Relaxed structures: Fd-3m HfMo2(110) on Pnma PtSi(101)

3 cells of HfMo2(110) on 4 of PtSi(101), with [001] along [010]; the film is strained by +2.2% and −4.3% in the plane and +1.3% along its normal. The learned potential PET-MAD placed the film on the substrate, for up to three pairs of terminations. DFT then relaxed up to 6 Å on each side of the interface, with the rest of the substrate held and the rest of the film rigid, and the same atoms of each slab alone.

The interface (30 Hf, 60 Mo, 48 Pt and 48 Si atoms), relaxed in r2SCAN+rVV10:
186
Lattice="7.2123 0 0 0 16.3295 0 0 0 38.4" pbc="T T F"
Si 0.901 5.942 6.928
Si 4.507 5.942 6.928
Si 0.901 14.107 6.928
Si 4.507 14.107 6.928
Pt 2.698 4.354 7.023
Pt 6.305 4.354 7.023
Pt 2.698 12.518 7.023
Pt 6.305 12.518 7.023
Pt 0.9 0.203 7.059
Pt 4.506 0.203 7.059
Pt 0.9 8.368 7.059
Pt 4.506 8.368 7.059
Si 0.899 2.577 7.589
Si 4.505 2.577 7.589
Si 0.899 10.742 7.589
Si 4.505 10.742 7.589
Si 2.705 0.484 8.494
Si 6.311 0.484 8.494
Si 2.705 8.649 8.494
Si 6.311 8.649 8.494
Si 2.713 5.231 9.168
Si 6.319 5.231 9.168
Si 2.713 13.395 9.168
Si 6.319 13.395 9.168
Pt 2.697 2.79 9.422
Pt 6.304 2.79 9.422
Pt 2.697 10.955 9.422
Pt 6.304 10.955 9.422
Pt 0.911 6.804 9.451
Pt 4.517 6.804 9.451
Pt 0.911 14.969 9.451
Pt 4.517 14.969 9.451
Pt 2.71 0.395 10.945
Pt 6.316 0.395 10.945
Pt 2.71 8.56 10.945
Pt 6.316 8.56 10.945
Pt 0.896 4.449 11.006
Pt 4.502 4.449 11.006
Pt 0.896 12.614 11.006
Pt 4.502 12.614 11.006
Si 0.904 2.035 11.123
Si 4.51 2.035 11.123
Si 0.904 10.2 11.123
Si 4.51 10.2 11.123
Si 0.901 6.823 11.825
Si 4.508 6.823 11.825
Si 0.901 14.988 11.825
Si 4.508 14.988 11.825
Si 2.705 4.743 12.597
Si 6.311 4.743 12.597
Si 2.705 12.908 12.597
Si 6.311 12.908 12.597
Si 2.764 1.4 13.292
Si 6.339 1.388 13.288
Si 2.737 9.545 13.327
Si 6.317 9.526 13.31
Pt 0.974 3.012 13.383
Pt 6.32 7.129 13.4
Pt 2.697 7.163 13.408
Pt 2.686 15.348 13.447
Pt 6.261 15.324 13.431
Pt 4.599 3.013 13.474
Pt 0.904 11.177 13.463
Pt 4.529 11.165 13.551
Pt 2.825 4.765 14.925
Pt 6.423 4.843 14.925
Pt 2.678 12.97 14.974
Pt 6.302 13.002 14.992
Pt 0.752 0.581 15.089
Pt 0.865 8.734 15.096
Pt 4.402 0.752 15.155
Si 1.057 6.359 15.191
Pt 4.596 8.733 15.153
Si 4.466 14.6 15.195
Si 0.894 14.567 15.334
Si 4.562 6.366 15.598
Si 0.942 3.066 15.688
Si 0.884 11.068 15.819
Si 4.545 3.236 15.898
Si 4.574 11.149 15.973
Si 2.499 0.789 16.804
Si 2.851 9.042 16.797
Si 6.361 9.136 16.917
Si 6.431 0.783 17.087
Si 6.529 6.077 17.304
Pt 2.635 11.334 17.308
Si 6.355 14.061 17.327
Pt 6.553 3.632 17.389
Pt 1.574 7.114 17.448
Pt 6.455 11.532 17.425
Si 2.43 13.732 17.45
Pt 4.245 15.517 17.426
Pt 3.917 4.888 17.637
Pt 2.036 2.898 17.698
Mo 4.697 7.546 17.979
Pt 0.863 15.529 18.055
Mo 4.601 2.008 18.183
Mo 4.582 13.008 18.649
Si 1.034 4.936 18.696
Mo 2.772 9.024 19.503
Mo 2.808 0.787 19.63
Hf 5.49 10.252 19.677
Hf 0.195 2.219 19.755
Mo 2.906 6.38 19.774
Hf 0.083 7.567 19.762
Hf 0.241 13.05 19.799
Mo 2.88 14.5 19.847
Hf 5.635 15.773 19.802
Hf 5.577 4.925 19.856
Mo 2.778 11.671 19.896
Mo 2.982 3.63 19.994
Mo 4.708 2.15 21.041
Mo 4.643 7.653 21.012
Mo 1.05 10.311 21.046
Mo 1.109 15.823 21.043
Mo 1.053 4.934 21.177
Mo 4.733 13.046 21.162
Mo 6.497 0.815 22.404
Hf 1.988 7.629 22.414
Mo 6.466 8.973 22.387
Hf 3.762 10.336 22.432
Mo 6.513 11.666 22.433
Hf 3.781 15.785 22.443
Hf 1.999 2.179 22.456
Mo 6.481 3.523 22.451
Hf 3.79 4.917 22.486
Mo 6.463 6.282 22.46
Hf 1.993 13.066 22.483
Mo 6.527 14.423 22.46
Mo 4.702 2.165 23.81
Mo 1.072 4.906 23.835
Mo 4.695 7.631 23.8
Mo 1.078 10.322 23.795
Mo 4.704 13.05 23.819
Mo 1.077 15.788 23.803
Mo 2.888 0.813 25.152
Hf 0.184 2.174 25.152
Mo 2.888 3.534 25.151
Hf 5.593 4.895 25.153
Mo 2.888 6.256 25.152
Hf 0.184 7.617 25.152
Mo 2.888 8.977 25.151
Hf 5.593 10.338 25.153
Mo 2.888 11.699 25.152
Hf 0.184 13.06 25.152
Mo 2.888 14.42 25.151
Hf 5.593 15.781 25.153
Mo 4.7 2.174 26.492
Mo 1.078 4.894 26.48
Mo 4.7 7.617 26.492
Mo 1.078 10.338 26.48
Mo 4.7 13.06 26.492
Mo 1.078 15.781 26.48
Mo 6.52 0.795 27.83
Mo 6.518 3.551 27.831
Hf 3.766 4.897 27.821
Mo 6.52 6.238 27.83
Mo 6.518 8.994 27.831
Hf 3.766 10.34 27.821
Mo 6.52 11.681 27.83
Mo 6.518 14.438 27.831
Hf 3.766 15.783 27.821
Hf 2.003 2.177 27.856
Hf 2.003 7.62 27.856
Hf 2.003 13.063 27.856
Mo 4.679 2.177 29.118
Mo 4.679 7.62 29.118
Mo 4.679 13.064 29.118
Mo 1.089 4.899 29.287
Mo 1.089 10.342 29.287
Mo 1.089 15.785 29.287
Hf 0.135 2.181 30.41
Hf 5.494 4.901 30.445
Hf 0.135 7.624 30.41
Hf 5.494 10.344 30.445
Hf 0.135 13.067 30.41
Hf 5.494 15.787 30.445
Mo 2.816 0.762 30.515
Mo 2.817 3.599 30.518
Mo 2.816 6.205 30.515
Mo 2.817 9.042 30.518
Mo 2.816 11.648 30.515
Mo 2.817 14.486 30.518
Mo 4.607 2.178 31.547
Mo 4.607 7.621 31.547
Mo 4.607 13.064 31.547

The strained slab of Fd-3m HfMo2(110) alone (30 Hf and 60 Mo atoms), relaxed in r2SCAN+rVV10:
90
Lattice="7.2123 0 0 0 16.3295 0 0 0 25.92" pbc="T T F"
Mo 4.672 2.13 6.478
Mo 4.672 7.573 6.478
Mo 4.672 13.016 6.478
Mo 2.873 0.732 7.571
Mo 2.873 3.528 7.571
Mo 2.873 6.175 7.571
Mo 2.873 8.971 7.571
Mo 2.873 11.618 7.571
Mo 2.873 14.415 7.571
Hf 0.175 2.13 7.683
Hf 5.564 4.851 7.689
Hf 0.175 7.573 7.683
Hf 5.564 10.294 7.689
Hf 0.175 13.017 7.683
Hf 5.564 15.738 7.689
Mo 1.141 4.851 8.818
Mo 1.141 10.294 8.818
Mo 1.141 15.737 8.818
Mo 4.702 2.13 8.972
Mo 4.702 7.573 8.972
Mo 4.702 13.016 8.972
Hf 1.989 2.129 10.245
Hf 1.989 7.572 10.245
Hf 1.989 13.015 10.245
Mo 6.519 0.756 10.273
Mo 6.518 3.502 10.273
Hf 3.777 4.851 10.26
Mo 6.519 6.199 10.273
Mo 6.518 8.945 10.273
Hf 3.777 10.294 10.26
Mo 6.519 11.643 10.273
Mo 6.518 14.388 10.273
Hf 3.777 15.737 10.26
Mo 4.687 2.129 11.632
Mo 1.094 4.851 11.614
Mo 4.687 7.572 11.632
Mo 1.094 10.294 11.614
Mo 4.687 13.015 11.632
Mo 1.094 15.737 11.614
Mo 2.9 0.768 12.963
Hf 0.195 2.129 12.963
Mo 2.9 3.489 12.963
Hf 5.605 4.85 12.964
Mo 2.9 6.211 12.963
Hf 0.195 7.572 12.963
Mo 2.9 8.932 12.963
Hf 5.605 10.293 12.964
Mo 2.9 11.654 12.963
Hf 0.195 13.015 12.963
Mo 2.9 14.375 12.963
Hf 5.605 15.737 12.964
Mo 4.711 2.129 14.303
Mo 1.089 4.85 14.291
Mo 4.711 7.572 14.303
Mo 1.089 10.293 14.291
Mo 4.711 13.016 14.303
Mo 1.089 15.736 14.291
Mo 6.532 0.75 15.641
Mo 6.53 3.506 15.642
Hf 3.778 4.852 15.632
Mo 6.532 6.194 15.641
Mo 6.53 8.95 15.642
Hf 3.778 10.296 15.632
Mo 6.532 11.637 15.641
Mo 6.53 14.393 15.642
Hf 3.778 15.739 15.632
Hf 2.015 2.132 15.667
Hf 2.015 7.575 15.667
Hf 2.015 13.018 15.667
Mo 4.691 2.132 16.929
Mo 4.691 7.576 16.929
Mo 4.691 13.019 16.929
Mo 1.101 4.854 17.099
Mo 1.101 10.297 17.099
Mo 1.101 15.741 17.099
Hf 0.146 2.136 18.221
Hf 0.146 7.58 18.221
Hf 0.146 13.023 18.221
Mo 2.828 0.717 18.326
Mo 2.829 3.554 18.329
Hf 5.505 4.856 18.256
Mo 2.828 6.16 18.326
Mo 2.829 8.998 18.329
Hf 5.505 10.299 18.256
Mo 2.828 11.603 18.326
Mo 2.829 14.441 18.329
Hf 5.505 15.742 18.256
Mo 4.619 2.133 19.358
Mo 4.619 7.576 19.358
Mo 4.619 13.019 19.358

The interface (30 Hf, 60 Mo, 48 Pt and 48 Si atoms), relaxed in r2SCAN+rVV10:
186
Lattice="7.2123 0 0 0 16.3295 0 0 0 38.4" pbc="T T F"
Si 0.901 5.942 7.323
Si 4.507 5.942 7.323
Si 0.901 14.107 7.323
Si 4.507 14.107 7.323
Pt 2.698 4.354 7.418
Pt 6.305 4.354 7.418
Pt 2.698 12.518 7.418
Pt 6.305 12.518 7.418
Pt 0.9 0.203 7.454
Pt 4.506 0.203 7.454
Pt 0.9 8.368 7.454
Pt 4.506 8.368 7.454
Si 0.899 2.577 7.984
Si 4.505 2.577 7.984
Si 0.899 10.742 7.984
Si 4.505 10.742 7.984
Si 2.705 0.484 8.889
Si 6.311 0.484 8.889
Si 2.705 8.649 8.889
Si 6.311 8.649 8.889
Si 2.713 5.231 9.563
Si 6.319 5.231 9.563
Si 2.713 13.395 9.563
Si 6.319 13.395 9.563
Pt 2.697 2.79 9.817
Pt 6.304 2.79 9.817
Pt 0.911 6.804 9.846
Pt 4.517 6.804 9.846
Pt 2.697 10.955 9.817
Pt 6.304 10.955 9.817
Pt 0.911 14.969 9.846
Pt 4.517 14.969 9.846
Pt 2.71 0.395 11.34
Pt 6.316 0.395 11.34
Pt 2.71 8.56 11.34
Pt 6.316 8.56 11.34
Pt 0.896 4.449 11.401
Pt 4.502 4.449 11.401
Pt 0.896 12.614 11.401
Pt 4.502 12.614 11.401
Si 0.904 2.035 11.518
Si 4.51 2.035 11.518
Si 0.904 10.2 11.518
Si 4.51 10.2 11.518
Si 0.901 6.823 12.22
Si 4.508 6.823 12.22
Si 0.901 14.988 12.22
Si 4.508 14.988 12.22
Si 2.705 4.743 12.992
Si 6.311 4.743 12.992
Si 2.705 12.908 12.992
Si 6.311 12.908 12.992
Si 2.694 1.396 13.605
Si 6.329 1.403 13.701
Si 2.705 9.534 13.716
Si 6.293 9.545 13.696
Pt 0.899 3.058 13.835
Pt 4.547 3.075 13.802
Pt 2.717 7.118 13.842
Pt 6.295 7.141 13.798
Pt 0.871 11.188 13.834
Pt 2.738 15.238 13.79
Pt 6.298 15.336 13.751
Pt 4.484 11.179 13.876
Pt 1.068 0.626 15.265
Pt 4.353 0.744 15.269
Pt 6.264 13.022 15.335
Pt 2.77 4.678 15.372
Pt 6.375 4.878 15.379
Pt 0.901 8.813 15.363
Pt 2.624 12.873 15.369
Pt 4.53 8.823 15.555
Si 4.283 14.558 15.744
Si 1.05 6.415 15.776
Si 4.554 6.466 15.786
Si 1.047 14.596 15.969
Si 4.586 3.004 16.227
Si 0.943 3.206 16.206
Si 0.864 11.178 16.253
Si 4.5 11.322 16.28
Pt 6.241 15.638 16.605
Si 2.699 0.619 17.038
Si 6.358 9.29 17.096
Si 2.861 8.862 17.487
Pt 3.084 6.145 17.662
Pt 6.32 3.482 17.791
Si 6.193 5.898 17.828
Pt 2.673 11.268 17.796
Pt 6.301 11.703 17.812
Pt 0.795 7.58 17.945
Si 3.182 3.937 18.027
Si 6.464 0.98 18.206
Pt 3.901 15.35 18.213
Pt 1.507 2.17 18.311
Si 2.144 13.516 18.26
Si 6.288 14.102 18.348
Mo 4.99 7.849 18.631
Mo 1.018 15.614 18.72
Mo 4.292 1.919 18.815
Mo 0.948 4.892 19.163
Mo 0.617 10.028 19.192
Mo 4.415 12.875 19.276
Mo 2.714 8.847 20.202
Hf 5.26 4.799 20.333
Mo 2.651 0.672 20.413
Mo 2.707 6.293 20.36
Hf 5.311 10.27 20.435
Mo 2.639 3.443 20.52
Mo 2.612 11.606 20.521
Hf 0.031 12.955 20.542
Hf 5.445 15.723 20.52
Hf 7.107 2.143 20.552
Hf 7.119 7.491 20.557
Mo 2.688 14.377 20.596
Mo 4.433 2.106 21.74
Mo 4.438 7.564 21.652
Mo 0.824 10.236 21.737
Mo 0.806 4.831 21.773
Mo 0.884 15.733 21.758
Mo 4.505 12.948 21.857
Mo 6.263 0.749 23.12
Hf 1.756 2.117 23.131
Mo 6.219 3.472 23.109
Hf 3.533 4.838 23.103
Mo 6.222 6.182 23.107
Hf 1.763 7.537 23.103
Mo 6.238 8.883 23.127
Hf 3.54 10.234 23.125
Mo 6.266 11.597 23.147
Mo 6.29 14.351 23.146
Hf 3.558 15.713 23.144
Hf 1.762 12.972 23.175
Mo 4.451 2.094 24.481
Mo 0.845 4.816 24.482
Mo 4.451 7.537 24.481
Mo 0.845 10.259 24.482
Mo 4.451 12.98 24.481
Mo 0.845 15.703 24.482
Mo 2.648 0.733 25.83
Hf 7.156 2.094 25.83
Mo 2.648 3.454 25.829
Hf 5.353 4.815 25.83
Mo 2.648 6.176 25.83
Hf 7.156 7.537 25.83
Mo 2.648 8.897 25.829
Hf 5.353 10.259 25.83
Mo 2.648 11.619 25.83
Hf 7.156 12.98 25.83
Mo 2.648 14.34 25.829
Hf 5.353 15.702 25.83
Mo 4.472 2.094 27.15
Mo 0.826 4.815 27.153
Mo 4.472 7.537 27.15
Mo 0.826 10.258 27.153
Mo 4.472 12.981 27.15
Mo 0.826 15.701 27.153
Mo 6.256 0.733 28.534
Hf 1.791 2.097 28.492
Mo 6.255 3.455 28.534
Hf 3.509 4.818 28.491
Mo 6.256 6.176 28.534
Hf 1.791 7.54 28.492
Mo 6.255 8.898 28.534
Hf 3.509 10.261 28.491
Mo 6.256 11.619 28.534
Hf 1.791 12.983 28.492
Mo 6.255 14.341 28.534
Hf 3.509 15.705 28.491
Mo 4.426 2.096 29.929
Mo 0.881 4.816 29.937
Mo 4.426 7.539 29.929
Mo 0.881 10.26 29.937
Mo 4.426 12.982 29.929
Mo 0.881 15.703 29.937
Hf 0.017 2.099 31.021
Hf 5.285 4.819 31.018
Hf 0.017 7.542 31.021
Hf 5.285 10.262 31.018
Hf 0.017 12.985 31.021
Hf 5.285 15.705 31.018
Mo 2.646 0.735 31.124
Mo 2.656 3.452 31.128
Mo 2.646 6.178 31.124
Mo 2.656 8.895 31.128
Mo 2.646 11.621 31.124
Mo 2.656 14.338 31.128

The strained slab of Fd-3m HfMo2(110) alone (30 Hf and 60 Mo atoms), relaxed in r2SCAN+rVV10:
90
Lattice="7.2123 0 0 0 16.3295 0 0 0 25.6" pbc="T T F"
Mo 4.505 2.045 6.903
Mo 0.713 4.77 6.903
Mo 4.505 7.488 6.903
Mo 0.713 10.213 6.903
Mo 4.504 12.931 6.903
Mo 0.713 15.657 6.903
Mo 2.609 0.689 7.965
Mo 2.608 3.41 7.966
Mo 2.609 6.132 7.965
Mo 2.608 8.854 7.966
Mo 2.609 11.575 7.965
Mo 2.608 14.297 7.966
Hf 7.127 2.05 8.101
Hf 5.302 4.771 8.101
Hf 7.127 7.493 8.101
Hf 5.302 10.214 8.101
Hf 7.127 12.936 8.101
Hf 5.302 15.657 8.101
Mo 4.421 2.05 9.371
Mo 0.796 4.771 9.371
Mo 4.421 7.493 9.371
Mo 0.796 10.214 9.371
Mo 4.421 12.936 9.371
Mo 0.796 15.657 9.371
Mo 6.215 0.689 10.738
Hf 1.71 2.049 10.703
Mo 6.215 3.41 10.737
Hf 3.507 4.772 10.703
Mo 6.215 6.132 10.738
Hf 1.71 7.493 10.703
Mo 6.215 8.854 10.737
Hf 3.507 10.215 10.703
Mo 6.215 11.575 10.738
Hf 1.71 12.936 10.703
Mo 6.215 14.297 10.737
Hf 3.507 15.658 10.703
Mo 4.412 2.049 12.06
Mo 0.805 4.771 12.061
Mo 4.412 7.492 12.06
Mo 0.805 10.215 12.061
Mo 4.412 12.936 12.06
Mo 0.805 15.658 12.061
Mo 2.608 0.688 13.409
Hf 7.116 2.049 13.409
Mo 2.608 3.409 13.408
Hf 5.314 4.771 13.409
Mo 2.608 6.131 13.409
Hf 7.116 7.492 13.409
Mo 2.608 8.852 13.408
Hf 5.314 10.214 13.409
Mo 2.608 11.575 13.409
Hf 7.116 12.935 13.409
Mo 2.608 14.296 13.408
Hf 5.314 15.657 13.409
Mo 4.433 2.049 14.729
Mo 0.787 4.77 14.732
Mo 4.433 7.493 14.729
Mo 0.787 10.213 14.732
Mo 4.433 12.936 14.729
Mo 0.787 15.656 14.732
Mo 6.217 0.688 16.113
Hf 1.752 2.052 16.071
Mo 6.216 3.41 16.113
Hf 3.47 4.773 16.07
Mo 6.217 6.131 16.113
Hf 1.752 7.495 16.071
Mo 6.216 8.853 16.113
Hf 3.47 10.216 16.07
Mo 6.217 11.574 16.113
Hf 1.752 12.938 16.071
Mo 6.216 14.296 16.113
Hf 3.47 15.66 16.07
Mo 4.386 2.051 17.508
Mo 0.842 4.772 17.516
Mo 4.386 7.494 17.508
Mo 0.842 10.215 17.516
Mo 4.386 12.937 17.508
Mo 0.842 15.658 17.516
Hf 7.19 2.054 18.6
Hf 5.246 4.774 18.597
Hf 7.19 7.497 18.6
Hf 5.246 10.217 18.597
Hf 7.19 12.94 18.6
Hf 5.246 15.66 18.597
Mo 2.607 0.69 18.703
Mo 2.616 3.407 18.707
Mo 2.607 6.133 18.703
Mo 2.616 8.85 18.707
Mo 2.607 11.576 18.703
Mo 2.616 14.293 18.707

The interface (30 Hf, 60 Mo, 48 Pt and 48 Si atoms), relaxed in r2SCAN+rVV10:
186
Lattice="7.2123 0 0 0 16.3295 0 0 0 38.4" pbc="T T F"
Si 0.901 5.942 6.932
Si 4.507 5.942 6.932
Si 0.901 14.107 6.932
Si 4.507 14.107 6.932
Pt 2.698 4.354 7.028
Pt 6.305 4.354 7.028
Pt 2.698 12.518 7.028
Pt 6.305 12.518 7.028
Pt 0.9 0.203 7.064
Pt 4.506 0.203 7.064
Pt 0.9 8.368 7.064
Pt 4.506 8.368 7.064
Si 0.899 2.577 7.593
Si 4.505 2.577 7.593
Si 0.899 10.742 7.593
Si 4.505 10.742 7.593
Si 2.705 0.484 8.498
Si 6.311 0.484 8.498
Si 2.705 8.649 8.498
Si 6.311 8.649 8.498
Si 2.713 5.231 9.172
Si 6.319 5.231 9.172
Si 2.713 13.395 9.172
Si 6.319 13.395 9.172
Pt 2.697 2.79 9.427
Pt 6.304 2.79 9.427
Pt 2.697 10.955 9.427
Pt 6.304 10.955 9.427
Pt 0.911 6.804 9.455
Pt 4.517 6.804 9.455
Pt 0.911 14.969 9.455
Pt 4.517 14.969 9.455
Pt 2.71 0.395 10.95
Pt 6.316 0.395 10.95
Pt 2.71 8.56 10.95
Pt 6.316 8.56 10.95
Pt 0.896 4.449 11.01
Pt 4.502 4.449 11.01
Pt 0.896 12.614 11.01
Pt 4.502 12.614 11.01
Si 0.904 2.035 11.127
Si 4.51 2.035 11.127
Si 0.904 10.2 11.127
Si 4.51 10.2 11.127
Si 0.901 6.823 11.83
Si 4.508 6.823 11.83
Si 0.901 14.988 11.83
Si 4.508 14.988 11.83
Si 2.705 4.743 12.601
Si 6.311 4.743 12.601
Si 2.705 12.908 12.601
Si 6.311 12.908 12.601
Si 2.722 1.395 13.258
Si 6.298 9.56 13.258
Si 6.311 1.4 13.385
Pt 0.913 3.07 13.403
Pt 4.504 3.057 13.44
Pt 6.303 7.117 13.373
Si 2.71 9.565 13.385
Pt 0.898 11.235 13.403
Pt 4.519 11.222 13.44
Pt 2.711 15.282 13.373
Pt 2.706 7.155 13.451
Pt 6.307 15.32 13.451
Pt 1.034 0.794 14.915
Pt 0.771 8.959 14.915
Pt 4.387 0.795 15.005
Pt 2.689 4.768 15.021
Pt 6.305 4.839 14.955
Pt 4.629 8.96 15.005
Pt 6.334 12.933 15.021
Pt 2.718 13.004 14.956
Si 0.833 6.48 15.246
Si 0.975 14.645 15.247
Si 4.557 6.474 15.26
Si 4.464 14.64 15.26
Si 0.898 3.059 15.867
Si 4.402 3.124 15.942
Si 0.908 11.224 15.867
Si 4.618 11.29 15.943
Si 2.73 1.052 16.839
Si 6.289 9.216 16.839
Si 2.659 5.829 17.236
Si 6.361 13.994 17.237
Pt 6.298 3.341 17.28
Pt 1.037 7.673 17.322
Pt 2.721 11.504 17.279
Pt 0.77 15.838 17.322
Pt 4.281 7.574 17.376
Pt 4.74 15.739 17.376
Pt 2.584 3.465 17.672
Pt 6.435 11.629 17.672
Si 6.426 1.183 18.384
Si 6.384 6.761 18.449
Si 2.594 9.347 18.384
Si 2.637 14.927 18.449
Mo 4.487 5.295 19.393
Mo 4.534 13.459 19.393
Mo 4.514 2.656 19.48
Mo 4.506 10.82 19.48
Hf 1.827 1.295 19.613
Hf 7.194 9.459 19.613
Hf 7.21 4.043 19.662
Hf 1.811 12.208 19.662
Hf 1.922 6.82 19.758
Hf 7.098 14.985 19.758
Mo 4.427 0.05 19.878
Mo 4.594 8.214 19.878
Mo 2.738 4.021 20.783
Mo 6.282 12.186 20.783
Mo 6.345 1.34 20.975
Mo 6.337 6.713 20.968
Mo 2.676 9.504 20.974
Mo 2.684 14.878 20.968
Hf 5.371 4.008 22.247
Hf 3.65 12.173 22.247
Hf 3.608 1.324 22.316
Mo 0.921 2.678 22.271
Mo 0.93 5.356 22.27
Hf 3.636 6.731 22.315
Mo 0.907 8.101 22.316
Hf 5.412 9.489 22.316
Mo 0.888 10.843 22.271
Mo 0.879 13.521 22.269
Hf 5.385 14.896 22.316
Mo 0.901 16.265 22.316
Mo 2.71 4.015 23.621
Mo 6.311 12.179 23.621
Mo 6.324 1.303 23.671
Mo 6.313 6.735 23.665
Mo 2.697 9.468 23.67
Mo 2.708 14.899 23.665
Hf 1.806 1.295 25.001
Mo 4.51 2.655 25
Hf 0.003 4.017 25.001
Mo 4.51 5.378 25.001
Hf 1.806 6.738 25.001
Mo 4.51 8.099 25
Hf 0.003 9.46 25.001
Mo 4.51 10.821 25.001
Hf 1.806 12.182 25.001
Mo 4.51 13.542 25
Hf 0.003 14.903 25.001
Mo 4.51 16.264 25.001
Mo 2.708 4.017 26.35
Mo 2.708 9.46 26.35
Mo 2.708 14.903 26.35
Mo 6.313 1.296 26.351
Mo 6.313 6.739 26.351
Mo 6.313 12.182 26.351
Hf 3.606 1.298 27.689
Mo 0.905 2.655 27.675
Hf 5.419 4.021 27.692
Mo 0.906 5.376 27.672
Hf 3.606 6.741 27.689
Mo 0.905 8.098 27.675
Hf 5.419 9.464 27.692
Mo 0.906 10.819 27.672
Hf 3.606 12.184 27.689
Mo 0.905 13.541 27.675
Hf 5.419 14.907 27.692
Mo 0.906 16.263 27.672
Mo 6.335 1.296 29.011
Mo 2.689 4.017 29.011
Mo 6.335 6.739 29.011
Mo 2.689 9.461 29.011
Mo 6.335 12.182 29.011
Mo 2.689 14.904 29.011
Hf 1.809 1.302 30.327
Hf 0.008 4.021 30.326
Hf 1.809 6.745 30.327
Hf 0.008 9.464 30.326
Hf 1.809 12.188 30.327
Hf 0.008 14.908 30.326
Mo 4.513 2.654 30.38
Mo 4.511 5.376 30.382
Mo 4.513 8.097 30.38
Mo 4.511 10.819 30.382
Mo 4.513 13.54 30.38
Mo 4.511 16.262 30.382
Mo 6.328 1.292 31.517
Mo 2.702 4.015 31.52
Mo 6.328 6.736 31.517
Mo 2.702 9.459 31.52
Mo 6.328 12.179 31.517
Mo 2.702 14.902 31.52

The strained slab of Fd-3m HfMo2(110) alone (30 Hf and 60 Mo atoms), relaxed in r2SCAN+rVV10:
90
Lattice="7.2123 0 0 0 16.3295 0 0 0 25.6" pbc="T T F"
Mo 4.511 2.65 6.874
Mo 4.506 5.371 6.874
Mo 4.511 8.093 6.874
Mo 4.506 10.814 6.874
Mo 4.511 13.536 6.874
Mo 4.506 16.257 6.874
Hf 1.838 1.291 6.98
Hf 7.179 4.013 6.98
Hf 1.838 6.734 6.98
Hf 7.179 9.456 6.98
Hf 1.838 12.177 6.98
Hf 7.179 14.899 6.98
Mo 6.278 1.291 8.1
Mo 2.739 4.012 8.1
Mo 6.278 6.734 8.1
Mo 2.739 9.456 8.1
Mo 6.278 12.178 8.1
Mo 2.739 14.899 8.1
Hf 3.638 1.291 9.481
Mo 0.903 2.652 9.488
Hf 5.379 4.012 9.481
Mo 0.902 5.374 9.488
Hf 3.638 6.734 9.481
Mo 0.903 8.096 9.488
Hf 5.379 9.456 9.481
Mo 0.902 10.817 9.488
Hf 3.638 12.177 9.481
Mo 0.903 13.539 9.488
Hf 5.379 14.899 9.481
Mo 0.902 16.261 9.488
Mo 6.316 1.291 10.854
Mo 2.701 4.013 10.854
Mo 6.316 6.734 10.854
Mo 2.701 9.456 10.854
Mo 6.316 12.177 10.854
Mo 2.701 14.899 10.854
Hf 1.804 1.291 12.189
Mo 4.508 2.651 12.188
Hf 0.001 4.013 12.19
Mo 4.508 5.374 12.189
Hf 1.804 6.734 12.189
Mo 4.508 8.095 12.188
Hf 0.001 9.456 12.19
Mo 4.508 10.817 12.189
Hf 1.804 12.178 12.189
Mo 4.508 13.538 12.188
Hf 0.001 14.899 12.19
Mo 4.508 16.26 12.189
Mo 6.311 1.292 13.539
Mo 2.706 4.013 13.538
Mo 6.311 6.735 13.539
Mo 2.706 9.456 13.538
Mo 6.311 12.178 13.539
Mo 2.706 14.899 13.538
Hf 3.604 1.294 14.878
Mo 0.903 2.651 14.863
Hf 5.417 4.017 14.88
Mo 0.904 5.372 14.861
Hf 3.604 6.737 14.878
Mo 0.903 8.094 14.863
Hf 5.417 9.46 14.88
Mo 0.904 10.816 14.861
Hf 3.604 12.18 14.878
Mo 0.903 13.537 14.863
Hf 5.417 14.903 14.88
Mo 0.904 16.259 14.861
Mo 6.334 1.292 16.2
Mo 2.687 4.013 16.2
Mo 6.334 6.735 16.2
Mo 2.687 9.457 16.2
Mo 6.334 12.178 16.2
Mo 2.687 14.9 16.2
Hf 1.807 1.298 17.516
Hf 0.006 4.017 17.515
Hf 1.807 6.741 17.516
Hf 0.006 9.46 17.515
Hf 1.807 12.184 17.516
Hf 0.006 14.903 17.515
Mo 4.511 2.65 17.568
Mo 4.509 5.372 17.571
Mo 4.511 8.093 17.568
Mo 4.509 10.815 17.571
Mo 4.511 13.536 17.568
Mo 4.509 16.258 17.571
Mo 6.326 1.288 18.706
Mo 2.7 4.011 18.709
Mo 6.326 6.731 18.706
Mo 2.7 9.454 18.709
Mo 6.326 12.175 18.706
Mo 2.7 14.898 18.709
